Relaxed crystal structures

C6HO6N3Br2 (C2), relaxed in r2SCAN+D4:
{"group": "C2", "cell": {"a": 10.054, "b": 8.075, "c": 6.288, "beta": 99.79}, "sites": [["C", "2a", 0, 0, 0], ["C", "2a", 0, 0.3388, 0], ["C", "4c", 0.0679, 0.2536, 0.861], ["C", "4c", 0.0708, 0.0802, 0.8584], ["H", "2a", 0, 0.4727, 0], ["O", "4c", 0.0852, 0.7484, 0.1314], ["O", "4c", 0.1477, 0.2955, 0.5428], ["O", "4c", 0.1683, 0.4951, 0.7765], ["N", "2a", 0, 0.8166, 0], ["N", "4c", 0.1338, 0.3555, 0.7165], ["Br", "4c", 0.1697, 0.9539, 0.6917]]}

NO3Br (P212121), relaxed in r2SCAN+D4:
{"group": "P2_12_12_1", "cell": {"a": 4.087, "b": 6.685, "c": 11.474}, "sites": [["Br", "4a", 0.239, 0.9972, 0.9949], ["O", "4a", 0.0693, 0.8921, 0.8457], ["N", "4a", 0.2109, 0.9645, 0.7506], ["O", "4a", 0.4317, 0.0813, 0.753], ["O", "4a", 0.0784, 0.8916, 0.6605]]}

NH2BrO4 (P1), relaxed in r2SCAN+D4:
{"group": "P1", "cell": {"a": 5.095, "b": 4.955, "c": 4.546, "alpha": 84.04, "beta": 92.65, "gamma": 70.6}, "sites": [["Br", "1a", 0, 0, 0], ["O", "1a", 0.6567, 0.1028, 0.2242], ["N", "1a", 0.6087, 0.338, 1.3583], ["O", "1a", 0.7525, 0.4868, 0.3344], ["O", "1a", 0.4024, 0.3823, 0.5083], ["O", "1a", 0.3661, 0.8676, 0.7664], ["H", "1a", 0.365, 0.0375, 0.6336], ["H", "1a", 0.3588, 0.7153, 0.6466]]}

N2H2O7Br2 (C2), no spin, relaxed in r2SCAN+D4:
{"group": "C2", "cell": {"a": 11.709, "b": 8.12, "c": 5.369, "beta": 120.99}, "sites": [["O", "2a", 0, 0, 0], ["Br", "4c", 0.1566, 0.1292, 0.9029], ["O", "4c", 0.2818, 0.2359, 0.8355], ["N", "4c", 0.3274, 0.1417, 0.6869], ["O", "4c", 0.2857, 0.0052, 0.6084], ["O", "4c", 0.409, 0.2172, 0.6556], ["H", "4c", 0.949, 0.9242, 0.837]]}

C2H3O2Br (P21), relaxed in r2SCAN+D4:
{"group": "P2_1", "cell": {"a": 3.936, "b": 9.315, "c": 7.049, "beta": 120.27}, "sites": [["Br", "2a", 0.9913, 0, 0.8681], ["O", "2a", 0.965, 0.8216, 0.7005], ["C", "2a", 0.9667, 0.7022, 0.7928], ["O", "2a", 0.9787, 0.7001, 0.974], ["C", "2a", 0.9516, 0.5704, 0.6686], ["H", "2a", 1.2064, 0.5036, 0.7728], ["H", "2a", 0.6914, 0.5079, 0.6323], ["H", "2a", -0.0569, 0.5976, 0.5166]]}

C2H5O3Br (P1), no spin, relaxed in r2SCAN+D4:
{"group": "P1", "cell": {"a": 5.525, "b": 6.114, "c": 4.381, "alpha": 84.9, "beta": 84.49, "gamma": 55.78}, "sites": [["Br", "1a", 0, 0, 0], ["O", "1a", 0.6073, 0.1375, 0.1886], ["C", "1a", 0.4879, 0.3497, 0.3471], ["O", "1a", 0.5921, 0.4824, 0.3533], ["C", "1a", 0.2128, 0.4108, 0.5231], ["O", "1a", 0.4691, 0.8027, 0.8062], ["H", "1a", 0.5662, 0.68, 0.9794], ["H", "1a", 0.4986, 0.6914, 0.6366], ["H", "1a", 0.0677, 0.622, 0.5583], ["H", "1a", 0.2757, 0.3031, 0.745], ["H", "1a", 0.1034, 0.3413, 0.409]]}

C3H7O3Br (P1), relaxed in r2SCAN+D4:
{"group": "P1", "cell": {"a": 7.01, "b": 6.075, "c": 3.916, "alpha": 81, "beta": 85.01, "gamma": 72.43}, "sites": [["Br", "1a", 0, 0, 0], ["O", "1a", 0.8318, 0.8111, 0.2432], ["C", "1a", 0.6461, 0.8695, 0.1569], ["O", "1a", 0.5676, 0.0374, -0.0555], ["C", "1a", 0.5357, 0.7048, 0.3415], ["O", "1a", 0.2068, 0.1925, 0.7392], ["H", "1a", 0.3429, 0.1128, 0.8345], ["C", "1a", 0.1491, 0.4255, 0.8247], ["H", "1a", 0.3951, 0.8065, 0.4534], ["H", "1a", 0.6245, 0.578, 0.5379], ["H", "1a", 0.4988, 0.612, 0.1515], ["H", "1a", 1.0057, 0.5188, 0.7129], ["H", "1a", 0.2609, 0.5098, 0.7099], ["H", "1a", 0.1375, 0.4244, 0.1041]]}

C3H7O3Br (P1), relaxed in r2SCAN+rVV10:
{"group": "P1", "cell": {"a": 6.104, "b": 5.988, "c": 4.22, "alpha": 99.05, "beta": 94.63, "gamma": 80.19}, "sites": [["Br", "1a", 0, 0, 0], ["O", "1a", 0.7191, 0.1984, 0.9329], ["C", "1a", 0.7238, 0.3687, 0.771], ["O", "1a", 0.8792, 0.4135, 0.6473], ["H", "1a", 0.5555, 0.4713, 0.7665], ["O", "1a", 0.3187, 0.7481, 0.1136], ["C", "1a", 0.4664, 0.8629, 0.3401], ["C", "1a", 0.248, 0.5623, 0.2357], ["H", "1a", 0.5101, -0.0001, 0.2284], ["H", "1a", 0.1326, 0.4907, 0.0541], ["H", "1a", 0.6166, 0.7416, 0.3884], ["H", "1a", 0.3937, 0.4328, 0.2708], ["H", "1a", 0.3837, 0.9325, 0.5631], ["H", "1a", 0.1664, 0.6239, 0.4609]]}

C3H7O3Br (P1), no spin, relaxed in r2SCAN+D4:
{"group": "P1", "cell": {"a": 6.115, "b": 6.057, "c": 4.303, "alpha": 98.48, "beta": 94.33, "gamma": 79.75}, "sites": [["Br", "1a", 0, 0, 0], ["O", "1a", 0.7199, 0.1982, 0.9317], ["C", "1a", 0.7258, 0.3664, 0.7711], ["O", "1a", 0.882, 0.4101, 0.6516], ["H", "1a", 0.5573, 0.4681, 0.7634], ["O", "1a", 0.3178, 0.747, 0.1138], ["C", "1a", 0.4655, 0.8583, 0.3333], ["C", "1a", 0.247, 0.5642, 0.2358], ["H", "1a", 0.5093, -0.0067, 0.2226], ["H", "1a", 0.1322, 0.4946, 0.0594], ["H", "1a", 0.6151, 0.737, 0.3805], ["H", "1a", 0.3923, 0.4351, 0.2712], ["H", "1a", 0.3831, 0.9272, 0.5518], ["H", "1a", 0.1651, 0.6253, 0.4561]]}

C3H7O3Br (P1), relaxed in r2SCAN+D4:
{"group": "P1", "cell": {"a": 6.116, "b": 6.056, "c": 4.303, "alpha": 98.47, "beta": 94.33, "gamma": 79.75}, "sites": [["Br", "1a", 0, 0, 0], ["O", "1a", 0.7199, 0.1982, 0.9317], ["C", "1a", 0.7258, 0.3664, 0.7711], ["O", "1a", 0.882, 0.4102, 0.6517], ["H", "1a", 0.5573, 0.4681, 0.7635], ["O", "1a", 0.3178, 0.7471, 0.1138], ["C", "1a", 0.4654, 0.8584, 0.3333], ["C", "1a", 0.2471, 0.5642, 0.2358], ["H", "1a", 0.5092, -0.0066, 0.2225], ["H", "1a", 0.1323, 0.4945, 0.0594], ["H", "1a", 0.615, 0.7371, 0.3807], ["H", "1a", 0.3924, 0.4351, 0.2712], ["H", "1a", 0.383, 0.9274, 0.5518], ["H", "1a", 0.1652, 0.6252, 0.4561]]}

C3H7O3Br (P1), relaxed in r2SCAN:
{"group": "P1", "cell": {"a": 6.2, "b": 6.248, "c": 4.41, "alpha": 96.65, "beta": 92.75, "gamma": 78.31}, "sites": [["Br", "1a", 0, 0, 0], ["O", "1a", 0.7246, 0.2021, 0.9356], ["C", "1a", 0.7342, 0.3657, 0.7754], ["O", "1a", 0.8918, 0.4049, 0.6593], ["H", "1a", 0.567, 0.4682, 0.7649], ["O", "1a", 0.3137, 0.7404, 0.1066], ["C", "1a", 0.4621, 0.842, 0.3069], ["C", "1a", 0.2423, 0.5679, 0.2394], ["H", "1a", 0.5058, -0.0294, 0.1904], ["H", "1a", 0.1281, 0.5037, 0.0762], ["H", "1a", 0.6098, 0.7194, 0.3506], ["H", "1a", 0.3854, 0.4384, 0.2755], ["H", "1a", 0.3824, 0.9118, 0.5218], ["H", "1a", 0.1613, 0.6313, 0.4548]]}
